Relaxed crystal structures

Li3Pd2Ga4 (P-3m1), relaxed in r2SCAN:
{"group": "P-3m1", "cell": {"a": 4.293, "c": 7.98}, "sites": [["Li", "1a", 0, 0, 0], ["Li", "2d", "1/3", "2/3", 0.4487], ["Pd", "2d", "1/3", "2/3", 0.7848], ["Ga", "2c", 0, 0, 0.3327], ["Ga", "2d", "1/3", "2/3", 0.1195]]}

LiFeGa2 (Fm-3m), relaxed in r2SCAN:
{"group": "Fm-3m", "cell": {"a": 5.982}, "sites": [["Fe", "4a", 0, 0, 0], ["Li", "4b", 0.5, 0.5, 0.5], ["Ga", "8c", 0.25, 0.25, 0.25]]}

LiTiFeGa (F-43m), relaxed in r2SCAN:
{"group": "F-43m", "cell": {"a": 6.02}, "sites": [["Fe", "4a", 0, 0, 0], ["Li", "4b", 0.5, 0.5, 0.5], ["Ga", "4c", 0.25, 0.25, 0.25], ["Ti", "4d", 0.75, 0.75, 0.75]]}

LiNbFeGa (F-43m), relaxed in r2SCAN:
{"group": "F-43m", "cell": {"a": 5.978}, "sites": [["Fe", "4a", 0, 0, 0], ["Li", "4b", 0.5, 0.5, 0.5], ["Ga", "4c", 0.25, 0.25, 0.25], ["Nb", "4d", 0.75, 0.75, 0.75]]}

LiNbFeGa (F-43m), relaxed in PBEsol:
{"group": "F-43m", "cell": {"a": 5.898}, "sites": [["Fe", "4a", 0, 0, 0], ["Li", "4b", 0.5, 0.5, 0.5], ["Ga", "4c", 0.25, 0.25, 0.25], ["Nb", "4d", 0.75, 0.75, 0.75]]}

Li3Co3Ga4 (P-3), relaxed in r2SCAN:
{"group": "P-3", "cell": {"a": 4.312, "c": 18.946}, "sites": [["Co", "6g", 0.3332, -0.001, 0.0511], ["Ga", "2d", "1/3", "2/3", 0.163], ["Ga", "2d", "2/3", "1/3", 0.1638], ["Li", "2c", 0, 0, 0.2253], ["Li", "2d", "1/3", "2/3", 0.3093], ["Ga", "2d", "2/3", "1/3", 0.3843], ["Ga", "2c", 0, 0, 0.3881], ["Li", "2d", "1/3", "2/3", 0.4613]]}

Li2CoPt6Ga3 (I4/mmm), relaxed in r2SCAN:
{"group": "I4/mmm", "cell": {"a": 3.998, "c": 20.66}, "sites": [["Co", "2a", 0, 0, 0], ["Li", "4e", 0, 0, 0.3334], ["Ga", "2b", 0, 0, 0.5], ["Ga", "4e", 0, 0, 0.1691], ["Pt", "4d", 0, 0.5, 0.25], ["Pt", "8g", 0, 0.5, 0.084]]}

Li2CoNi6Ga3 (I4/mmm), relaxed in r2SCAN:
{"group": "I4/mmm", "cell": {"a": 3.948, "c": 17.371}, "sites": [["Co", "2a", 0, 0, 0], ["Li", "4e", 0, 0, 0.3334], ["Ga", "2b", 0, 0, 0.5], ["Ga", "4e", 0, 0, 0.1675], ["Ni", "4d", 0, 0.5, 0.25], ["Ni", "8g", 0, 0.5, 0.0828]]}

Li2CoNi6Ga3 (P-3m1), relaxed in r2SCAN:
{"group": "P-3m1", "cell": {"a": 4, "c": 9.78}, "sites": [["Co", "1a", 0, 0, 0], ["Ga", "1b", 0, 0, 0.5], ["Ni", "2c", 0, 0, 0.2496], ["Ni", "2d", "1/3", "2/3", 0.9178], ["Ni", "2d", "1/3", "2/3", 0.4183], ["Li", "2d", "1/3", "2/3", 0.6667], ["Ga", "2d", "1/3", "2/3", 0.1704]]}

Li2Co2Pt5Ga3 (P4/nmm), relaxed in r2SCAN:
{"group": "P4/nmm", "origin": 2, "cell": {"a": 4.032, "c": 19.69}, "sites": [["Co", "2a", 0.75, 0.25, 0], ["Co", "2c", 0.25, 0.25, 0.0665], ["Ga", "2c", 0.25, 0.25, 0.9244], ["Pt", "4f", 0.75, 0.25, 0.1579], ["Ga", "2c", 0.25, 0.25, 0.2451], ["Li", "2c", 0.25, 0.25, 0.7556], ["Pt", "4f", 0.75, 0.25, 0.3293], ["Li", "2c", 0.25, 0.25, 0.4149], ["Ga", "2c", 0.25, 0.25, 0.5852], ["Pt", "2b", 0.75, 0.25, 0.5]]}

Li3Co2Pt7Ga4 (P4/nmm), relaxed in PBEsol:
{"group": "P4/nmm", "origin": 2, "cell": {"a": 3.981, "c": 26.623}, "sites": [["Co", "2a", 0.75, 0.25, 0], ["Co", "2c", 0.25, 0.25, 0.0505], ["Ga", "2c", 0.25, 0.25, 0.9443], ["Pt", "4f", 0.75, 0.25, 0.1179], ["Ga", "2c", 0.25, 0.25, 0.1831], ["Li", "2c", 0.25, 0.25, 0.8177], ["Pt", "4f", 0.75, 0.25, 0.2462], ["Li", "2c", 0.25, 0.25, 0.3098], ["Ga", "2c", 0.25, 0.25, 0.6904], ["Pt", "4f", 0.75, 0.25, 0.3732], ["Ga", "2c", 0.25, 0.25, 0.4366], ["Li", "2c", 0.25, 0.25, 0.5635], ["Pt", "2b", 0.75, 0.25, 0.5]]}

Li2NiPt6Ga3 (I4/mmm), relaxed in PBEsol:
{"group": "I4/mmm", "cell": {"a": 3.985, "c": 20.349}, "sites": [["Ni", "2a", 0, 0, 0], ["Li", "4e", 0, 0, 0.3337], ["Ga", "2b", 0, 0, 0.5], ["Ga", "4e", 0, 0, 0.1678], ["Pt", "4d", 0, 0.5, 0.25], ["Pt", "8g", 0, 0.5, 0.0837]]}

Li3Co4Ni3Ga8 (Cmmm), relaxed in PBEsol:
{"group": "Cmmm", "cell": {"a": 4.045, "b": 26.293, "c": 4.045}, "sites": [["Li", "2a", 0, 0, 0], ["Ni", "2c", 0.5, 0, 0.5], ["Ga", "4i", 0, 0.4434, 0], ["Ga", "4j", 0, 0.0567, 0.5], ["Ni", "4i", 0, 0.1134, 0], ["Li", "4j", 0, 0.3875, 0.5], ["Ga", "4i", 0, 0.3289, 0], ["Ga", "4j", 0, 0.1708, 0.5], ["Co", "4i", 0, 0.2234, 0], ["Co", "4j", 0, 0.2755, 0.5]]}

Li3Co4Ni3Ga8 (Cmmm), relaxed in r2SCAN:
{"group": "Cmmm", "cell": {"a": 4.119, "b": 25.904, "c": 4.12}, "sites": [["Li", "2a", 0, 0, 0], ["Ni", "2c", 0.5, 0, 0.5], ["Ga", "4i", 0, 0.4439, 0], ["Ga", "4j", 0, 0.0562, 0.5], ["Ni", "4i", 0, 0.113, 0], ["Li", "4j", 0, 0.3881, 0.5], ["Ga", "4i", 0, 0.3295, 0], ["Ga", "4j", 0, 0.1702, 0.5], ["Co", "4i", 0, 0.2233, 0], ["Co", "4j", 0, 0.2739, 0.5]]}

Li2Co2Rh2Ga5 (Cmcm), relaxed in PBEsol:
{"group": "Cmcm", "cell": {"a": 4.018, "b": 34.855, "c": 4.015}, "sites": [["Co", "4c", 0, 0.0205, 0.25], ["Co", "4c", 0, 0.4811, 0.25], ["Ga", "4c", 0, 0.5606, 0.25], ["Ga", "4c", 0, 0.9397, 0.25], ["Rh", "4c", 0, 0.1072, 0.25], ["Li", "4c", 0, 0.3911, 0.25], ["Ga", "4c", 0, 0.6554, 0.25], ["Ga", "4c", 0, 0.8446, 0.25], ["Li", "4c", 0, 0.203, 0.25], ["Rh", "4c", 0, 0.2977, 0.25], ["Ga", "4c", 0, 0.7499, 0.25]]}

Li2Co2Rh2Ga5 (Cmcm), relaxed in r2SCAN:
{"group": "Cmcm", "cell": {"a": 4.099, "b": 34.171, "c": 4.099}, "sites": [["Co", "4c", 0, 0.0203, 0.25], ["Co", "4c", 0, 0.4824, 0.25], ["Ga", "4c", 0, 0.5613, 0.25], ["Ga", "4c", 0, 0.9392, 0.25], ["Rh", "4c", 0, 0.1082, 0.25], ["Li", "4c", 0, 0.3905, 0.25], ["Ga", "4c", 0, 0.6559, 0.25], ["Ga", "4c", 0, 0.844, 0.25], ["Li", "4c", 0, 0.203, 0.25], ["Rh", "4c", 0, 0.2974, 0.25], ["Ga", "4c", 0, 0.7499, 0.25]]}

Li2Co2Rh2Ga5 (R-3m), relaxed in r2SCAN:
{"group": "R-3m", "cell": {"a": 4.134, "c": 29.052}, "sites": [["Ga", "3a", 0, 0, 0], ["Rh", "6c", 0, 0, 0.0875], ["Li", "6c", 0, 0, 0.1828], ["Ga", "6c", 0, 0, 0.2773], ["Co", "6c", 0, 0, 0.362], ["Ga", "6c", 0, 0, 0.4504]]}

Li2Co2Rh2Ga5 (Pmmn), relaxed in r2SCAN:
{"group": "Pmmn", "origin": 2, "cell": {"a": 4.094, "b": 4.091, "c": 34.171}, "sites": [["Co", "2b", 0.25, 0.75, 0.0006], ["Co", "2b", 0.25, 0.75, 0.0818], ["Co", "2b", 0.25, 0.75, 0.9203], ["Co", "2a", 0.25, 0.25, 0.0414], ["Rh", "2b", 0.25, 0.75, 0.1697], ["Li", "2b", 0.25, 0.75, 0.8291], ["Li", "2b", 0.25, 0.75, 0.2645], ["Rh", "2b", 0.25, 0.75, 0.7355], ["Rh", "2b", 0.25, 0.75, 0.3591], ["Li", "2b", 0.25, 0.75, 0.6414], ["Li", "2b", 0.25, 0.75, 0.4528], ["Rh", "2b", 0.25, 0.75, 0.5469], ["Ga", "2a", 0.25, 0.25, 0.9599], ["Ga", "2a", 0.25, 0.25, 0.1221], ["Ga", "2a", 0.25, 0.25, 0.8769], ["Ga", "2a", 0.25, 0.25, 0.2174], ["Ga", "2a", 0.25, 0.25, 0.7825], ["Ga", "2a", 0.25, 0.25, 0.3116], ["Ga", "2a", 0.25, 0.25, 0.6885], ["Ga", "2a", 0.25, 0.25, 0.4058], ["Ga", "2a", 0.25, 0.25, 0.5942], ["Ga", "2a", 0.25, 0.25, 0.5]]}
